Relaxed structures from a DFT study of the aqueous equilibrium [Au(S2O3)(H2O)]⁻ + S2O3²⁻ ⇌ [Au(S2O3)2]³⁻ + H2O; ligand, in any protonation state: thiosulfate

They can include metastable forms and fragments. Learned potentials proposed many of the starting structures.

A dissolved species (1 Au, 6 O and 4 S atoms, charge -3, singlet), relaxed in B3LYP-D4 in a continuum of water:
11
pbc="F F F"
Au 0.502 0.419 -0.847
S 2.183 -1.187 -0.693
S 1.112 -2.997 -0.546
O 0.232 -2.924 0.632
O 0.345 -3.181 -1.789
O 2.167 -4.014 -0.389
S -1.13 2.067 -1.072
S -1.314 2.829 0.885
O -1.738 1.733 1.773
O -0.012 3.384 1.29
O -2.347 3.872 0.756

A dissolved species (1 Au, 6 O and 4 S atoms, charge -3, singlet), relaxed in B3LYP-D4 in a continuum of water:
11
pbc="F F F"
Au -0.948 0.48 -0.2
S -2.057 -0.95 1.268
S -1.353 -2.856 0.705
O -1.697 -3.075 -0.71
O 0.103 -2.896 0.924
O -2.076 -3.775 1.602
S 0.069 1.947 -1.698
S 1.734 2.664 -0.623
O 1.242 3.384 0.564
O 2.578 1.516 -0.251
O 2.406 3.562 -1.579

A dissolved species (1 Au, 6 O and 4 S atoms, charge -3, singlet), relaxed in B3LYP-D4 in a continuum of water:
11
pbc="F F F"
Au 0.664 0.622 0.621
S -0.993 0.843 2.246
S -2.7 1.36 1.122
O -2.42 2.617 0.409
O -2.991 0.258 0.191
O -3.754 1.521 2.14
S 2.379 0.456 -0.949
S 2.434 -1.609 -1.372
O 2.751 -2.327 -0.125
O 3.508 -1.735 -2.373
O 1.123 -2.006 -1.911

A dissolved species with 12 outer waters (1 Au, 24 H, 18 O and 4 S atoms, charge -3, singlet), relaxed in B3LYP-D4 in a continuum of water:
47
pbc="F F F"
Au -0.944 0.763 -0.744
S -2.305 -0.676 0.488
S -0.985 -2.27 0.804
O -0.728 -2.911 -0.501
O 0.26 -1.783 1.404
O -1.724 -3.163 1.72
S 0.418 2.228 -1.948
S 2.149 2.076 -0.807
O 1.848 2.443 0.59
O 2.667 0.7 -0.898
O 3.081 3.05 -1.419
O -4.1 -4.333 0.816
H -4.114 -5.258 1.105
H -3.283 -3.957 1.213
O 1.105 0.595 2.555
H 1.343 1.235 1.852
H 0.866 -0.228 2.078
O 2.369 5.754 -1.427
H 1.789 5.891 -2.191
H 2.638 4.811 -1.486
O 4.029 0.065 -3.38
H 4.069 0.975 -3.744
H 3.578 0.191 -2.522
O -2.467 -6.406 -2.992
H -2.945 -6.375 -3.834
H -2.669 -5.541 -2.557
O -1.496 0.694 3.39
H -0.533 0.769 3.17
H -1.889 0.401 2.542
O 1.47 -1.732 -1.938
H 1.72 -0.896 -1.503
H 0.719 -2.083 -1.422
O -1.847 -1.976 4.375
H -1.827 -2.441 3.516
H -1.706 -1.035 4.136
O -3.014 -4.018 -1.75
H -3.51 -4.195 -0.919
H -2.181 -3.615 -1.427
O 3.916 2.819 -4.067
H 3.624 2.971 -3.14
H 4.785 3.244 -4.125
O -2.48 3.158 4.148
H -2.961 3 4.974
H -2.139 2.27 3.885
O 0.903 5.125 0.931
H 1.348 5.482 0.133
H 1.154 4.18 0.912
